Relaxed structures: Ir(001) on LaAlO3(11−20) (rhombohedral perovskite structure)

The metal film is strained to fit the substrate, and the learned potential PET-MAD placed it. DFT then relaxed the substrate's upper half and the film's two nearest planes, with the rest of the film rigid.

The substrate's slab alone (24 Al, 24 La and 72 O atoms), relaxed in r2SCAN+rVV10:
120
Lattice="-7.5637 0 0 0.0408 -16.0306 0 0 0 28.6223" pbc="T T F"
O -3.765 -14.36 5.5
O -7.512 -12.362 5.5
O -3.779 -9.016 5.5
O -7.526 -7.019 5.5
O -3.793 -3.673 5.5
O -7.539 -1.675 5.5
La -1.857 -13.361 6.418
O -1.864 -10.689 6.412
La -1.871 -8.017 6.418
O -1.878 -5.346 6.412
La -1.884 -2.674 6.418
O -1.891 -0.002 6.412
La -5.639 -13.361 6.457
O -5.646 -10.688 6.539
La -5.652 -8.018 6.457
O -5.66 -5.345 6.539
La -5.666 -2.674 6.457
O -5.673 -0.001 6.539
Al -3.723 -15.815 6.594
Al 0.009 -10.907 6.594
Al -3.737 -10.471 6.594
Al -0.005 -5.563 6.594
Al -3.751 -5.128 6.594
Al -0.018 -0.22 6.594
O -0.016 -14.601 7.616
O -3.7 -12.12 7.615
O -0.029 -9.258 7.616
O -3.713 -6.776 7.615
O -0.043 -3.914 7.616
O -3.727 -1.433 7.615
O -3.678 -14.834 8.091
O -0.037 -11.887 8.091
O -3.692 -9.49 8.091
O -0.05 -6.543 8.091
O -3.705 -4.147 8.091
O -0.064 -1.2 8.091
O -5.639 -13.36 9.063
O -5.653 -8.016 9.063
O -5.666 -2.672 9.063
Al -7.517 -13.366 9.187
Al -3.761 -13.354 9.187
La -5.646 -10.688 9.209
La -1.864 -10.688 9.22
Al -7.531 -8.022 9.187
Al -3.774 -8.01 9.187
La -5.66 -5.345 9.209
La -1.877 -5.345 9.22
Al -7.544 -2.679 9.187
Al -3.788 -2.667 9.187
La -5.673 -0.001 9.209
La -1.891 -0.001 9.22
O -1.857 -13.359 9.293
O -1.871 -8.016 9.293
O -1.885 -2.672 9.293
O -7.421 -14.769 10.464
O -3.857 -11.948 10.464
O -7.434 -9.426 10.464
O -3.871 -6.605 10.464
O -7.448 -4.082 10.464
O -3.884 -1.261 10.464
O -3.85 -14.62 10.614
O -7.427 -12.098 10.614
O -3.864 -9.277 10.614
O -7.441 -6.754 10.614
O -3.878 -3.933 10.614
O -7.455 -1.411 10.614
O -1.864 -10.688 11.786
O -1.878 -5.344 11.786
O -1.891 -0.001 11.786
Al -3.754 -16.025 11.891
La -5.639 -13.36 11.869
La -1.858 -13.36 11.858
Al -7.524 -10.694 11.891
Al -3.768 -10.682 11.891
La -5.653 -8.017 11.869
La -1.871 -8.017 11.858
Al -7.537 -5.35 11.891
Al -3.781 -5.338 11.891
La -5.666 -2.673 11.869
La -1.885 -2.673 11.858
Al -7.551 -0.007 11.891
O -5.646 -10.688 12.015
O -5.659 -5.344 12.015
O -5.673 0 12.015
O -0.03 -14.558 12.986
O -3.685 -12.162 12.986
O -0.044 -9.214 12.986
O -3.699 -6.819 12.986
O -0.057 -3.871 12.986
O -3.712 -1.475 12.986
O -3.692 -14.791 13.462
O -0.022 -11.929 13.463
O -3.706 -9.448 13.462
O -0.035 -6.585 13.463
O -3.72 -4.104 13.462
O -0.049 -1.242 13.463
Al 0.016 -13.579 14.483
O -5.639 -13.361 14.538
Al -3.731 -13.142 14.483
Al 0.002 -8.235 14.483
O -5.653 -8.018 14.538
Al -3.744 -7.799 14.483
Al -0.011 -2.891 14.483
O -5.666 -2.674 14.538
Al -3.758 -2.455 14.483
La -5.646 -10.688 14.621
La -5.66 -5.345 14.621
La -5.673 -0.001 14.621
O -1.857 -13.36 14.664
La -1.864 -10.689 14.659
O -1.871 -8.016 14.664
La -1.878 -5.346 14.659
O -1.885 -2.672 14.664
La -1.891 -0.002 14.659
O -7.506 -15.033 15.577
O -3.773 -11.688 15.577
O -7.52 -9.69 15.577
O -3.786 -6.345 15.577
O -7.534 -4.346 15.577
O -3.8 -1.001 15.577

The strained film alone (64 Ir atoms), relaxed in r2SCAN+rVV10:
64
Lattice="-7.5637 0 0 0.0408 -16.0306 0 0 0 28.6223" pbc="T T F"
Ir -4.782 -14.345 17.844
Ir -1 -14.345 17.844
Ir -6.678 -12.341 17.844
Ir -2.896 -12.341 17.844
Ir -4.792 -10.338 17.844
Ir -1.01 -10.338 17.844
Ir -6.688 -8.334 17.844
Ir -2.906 -8.334 17.844
Ir -4.802 -6.33 17.844
Ir -1.021 -6.33 17.844
Ir -6.699 -4.326 17.844
Ir -2.917 -4.326 17.844
Ir -4.813 -2.322 17.844
Ir -1.031 -2.322 17.844
Ir -6.709 -0.318 17.844
Ir -2.927 -0.318 17.844
Ir -6.673 -14.345 19.641
Ir -2.891 -14.345 19.641
Ir -4.787 -12.341 19.641
Ir -1.005 -12.341 19.641
Ir -6.683 -10.337 19.641
Ir -2.901 -10.337 19.641
Ir -4.797 -8.333 19.641
Ir -1.015 -8.333 19.641
Ir -6.693 -6.33 19.641
Ir -2.911 -6.33 19.641
Ir -4.807 -4.326 19.641
Ir -1.025 -4.326 19.641
Ir -6.703 -2.322 19.641
Ir -2.921 -2.322 19.641
Ir -4.818 -0.318 19.641
Ir -1.036 -0.318 19.641
Ir -4.781 -14.344 21.554
Ir -0.999 -14.344 21.554
Ir -6.677 -12.34 21.554
Ir -2.895 -12.34 21.554
Ir -4.792 -10.336 21.554
Ir -1.01 -10.336 21.554
Ir -6.688 -8.332 21.554
Ir -2.906 -8.332 21.554
Ir -4.802 -6.329 21.554
Ir -1.02 -6.329 21.554
Ir -6.698 -4.325 21.554
Ir -2.916 -4.325 21.554
Ir -4.812 -2.321 21.554
Ir -1.03 -2.321 21.554
Ir -6.708 -0.317 21.554
Ir -2.926 -0.317 21.554
Ir -6.672 -14.344 23.471
Ir -2.89 -14.344 23.471
Ir -4.786 -12.34 23.471
Ir -1.005 -12.34 23.471
Ir -6.682 -10.336 23.471
Ir -2.901 -10.336 23.471
Ir -4.797 -8.332 23.471
Ir -1.015 -8.332 23.471
Ir -6.693 -6.329 23.471
Ir -2.911 -6.329 23.471
Ir -4.807 -4.325 23.471
Ir -1.025 -4.325 23.471
Ir -6.703 -2.321 23.471
Ir -2.921 -2.321 23.471
Ir -4.817 -0.317 23.471
Ir -1.035 -0.317 23.471
